Relaxed surfaces of YCuI4 (C2/m)

Miller indices refer to the conventional cell with roughly a = 13.8 Å, b = 8.7 Å, c = 7.5 Å, beta = 88.5°. A slab's termination, or an adsorbate's site, needn't be the most stable one. Unless it was free, the lattice is the bulk crystal's, which may come from another functional.

A (001) slab (4 Cu, 16 I and 4 Y atoms), relaxed in r2SCAN+D4:
24
Lattice="8.1171 0 0 3.4203 7.3613 0 0 0 27.4961" pbc="T T F"
I 5.456 0.929 7.619
I 3.141 4.556 7.619
I 1.44 0.919 8.71
I 7.246 4.623 8.693
Cu 3.759 2.398 8.874
Y 6.927 1.868 10.021
Y 4.613 5.495 10.021
Cu 7.807 4.981 11.199
I 10.117 6.455 11.349
I 4.314 2.752 11.373
I 8.418 2.805 12.42
I 6.091 6.452 12.42
I 5.433 0.901 15.077
I 3.106 4.547 15.077
I 1.407 0.898 16.147
I 7.21 4.6 16.123
Cu 3.717 2.372 16.298
Y 6.911 1.857 17.475
Y 4.597 5.485 17.475
Cu 7.765 4.955 18.622
I 4.278 2.729 18.803
I 10.084 6.434 18.786
I 8.383 2.796 19.877
I 6.068 6.424 19.877

A (201) slab (6 Cu, 24 I and 6 Y atoms), relaxed in r2SCAN+D4:
36
Lattice="8.7321 0 0 4.366 10.0885 0 0 0 29.7461" pbc="T T F"
I 4.366 5.163 7.66
I 8.732 5.295 7.686
Cu 4.366 3.219 9.371
I 6.509 8.43 9.481
I 10.955 8.43 9.481
Y 6.581 5.494 9.808
Y 10.883 5.494 9.808
I 2.108 2.487 10.116
I 6.624 2.487 10.116
Cu 4.366 7.931 10.807
I 4.366 5.631 11.978
I 8.732 5.635 11.999
I 4.366 9.902 12.734
I 8.732 9.906 12.686
Cu 8.732 7.621 13.898
I 2.201 2.953 14.553
I 6.531 2.953 14.553
Y 2.212 0 14.873
Y 6.52 0 14.873
I 6.567 7.136 15.194
I 10.897 7.136 15.194
Cu 4.366 2.467 15.848
I 8.732 0.186 17.012
I 4.366 0.182 17.06
I 4.366 4.454 17.747
I 8.732 4.458 17.768
Cu 8.732 2.157 18.939
I 6.474 7.601 19.63
I 10.99 7.601 19.63
Y 2.215 4.595 19.938
Y 6.517 4.595 19.938
I 2.143 1.658 20.265
I 6.589 1.658 20.265
Cu 8.732 6.869 20.375
I 4.366 4.794 22.06
I 8.732 4.925 22.086

A (100) slab (4 Cu, 16 I and 4 Y atoms), relaxed in r2SCAN+D4:
24
Lattice="7.4278 0 0 0 8.7321 0 0 0 26.9851" pbc="T T F"
Cu 6.156 0 8.172
I 5.059 2.238 8.22
I 5.059 6.494 8.22
I 1.303 0 8.3
I 1.335 4.366 8.384
Y 0.032 2.211 10.058
Y 0.032 6.521 10.058
I 6.085 0 11.746
I 6.077 4.366 11.761
I 2.385 2.154 11.857
I 2.385 6.578 11.857
Cu 1.132 0 12.477
Cu 6.251 4.366 14.508
I 4.998 2.212 15.128
I 4.998 6.52 15.128
I 1.306 0 15.224
I 1.298 4.366 15.239
Y 7.351 2.155 16.927
Y 7.351 6.577 16.927
I 6.048 0 18.601
I 6.08 4.366 18.685
I 2.324 2.128 18.765
Cu 1.227 4.366 18.813
I 2.324 6.604 18.765

A (20-1) slab (6 Cu, 24 I and 6 Y atoms), relaxed in r2SCAN+D4:
36
Lattice="8.7321 0 0 4.366 10.1103 0 0 0 31.1894" pbc="T T F"
I 2.137 4.948 7.617
I 6.595 4.948 7.617
Cu 4.366 5.828 8.318
I 4.366 7.633 10.15
I 8.732 7.6 10.237
Y 6.579 5.503 10.578
Y 10.885 5.503 10.578
I 4.366 3.348 10.911
I 8.732 3.326 10.906
I 2.161 0.285 12.674
I 6.571 0.285 12.674
Cu 8.732 1.617 13.073
Cu 4.366 4.669 13.135
I 6.52 6.02 13.496
I 10.944 6.02 13.496
I 4.366 2.945 15.265
I 8.732 2.995 15.251
Y 2.153 0.826 15.595
Y 6.579 0.826 15.595
I 4.366 8.766 15.938
I 8.732 8.816 15.924
I 6.578 5.741 17.693
I 10.886 5.741 17.693
Cu 8.732 0.035 18.117
Cu 8.732 7.093 18.055
I 2.161 1.366 18.515
I 6.571 1.366 18.515
I 4.366 8.435 20.283
I 8.732 8.414 20.278
Y 6.519 6.258 20.612
Y 10.945 6.258 20.612
I 8.732 4.129 21.04
I 4.366 4.162 20.952
Cu 8.732 5.934 22.872
I 6.503 6.814 23.572
I 10.961 6.814 23.572
